Relaxed surfaces of LaBi (Fm-3m)

Miller indices refer to the conventional cell with roughly a = 6.7 Å. A slab's termination, or an adsorbate's site, needn't be the most stable one. Unless it was free, the lattice is the bulk crystal's, which may come from another functional.

A (100) slab (3 Bi and 3 La atoms), relaxed in RPBE:
6
Lattice="4.7566 0 0 0 4.7566 0 0 0 22.3668" pbc="T T F"
Bi 2.378 2.378 7.763
La 0 0 7.934
Bi 0 0 11.183
La 2.378 2.378 11.183
La 0 0 14.433
Bi 2.378 2.378 14.603

A (100) slab with H added as an adsorbate (6 Bi, 1 H and 6 La atoms), relaxed in RPBE with the first 8 atoms held:
13
Lattice="4.7566 4.7566 0 -4.7566 4.7566 0 0 0 22.3668" pbc="T T F"
Bi -2.378 2.378 6.513
Bi 2.378 2.378 6.513
La 0 0 6.684
La 0 4.757 6.684
Bi 0 0 9.933
La -2.378 2.378 9.933
La 2.378 2.378 9.933
Bi 0 4.757 9.933
La 0.002 0.232 13.213
La 0.002 4.524 13.213
Bi -2.139 7.135 13.332
Bi 2.146 7.135 13.332
H 0.003 2.378 14.09

A (100) slab with H added as an adsorbate (6 Bi, 1 H and 6 La atoms), relaxed in RPBE with the first 8 atoms held:
13
Lattice="4.7566 4.7566 0 -4.7566 4.7566 0 0 0 22.3668" pbc="T T F"
Bi -2.378 2.378 6.513
Bi 2.378 2.378 6.513
La 0 0 6.684
La 0 4.757 6.684
Bi 0 0 9.933
La -2.378 2.378 9.933
La 2.378 2.378 9.933
Bi 0 4.757 9.933
La -0.058 4.698 13.129
La 4.67 4.67 13.22
Bi 2.268 2.268 13.369
Bi 2.325 7.081 13.387
H 3.319 3.319 14.63
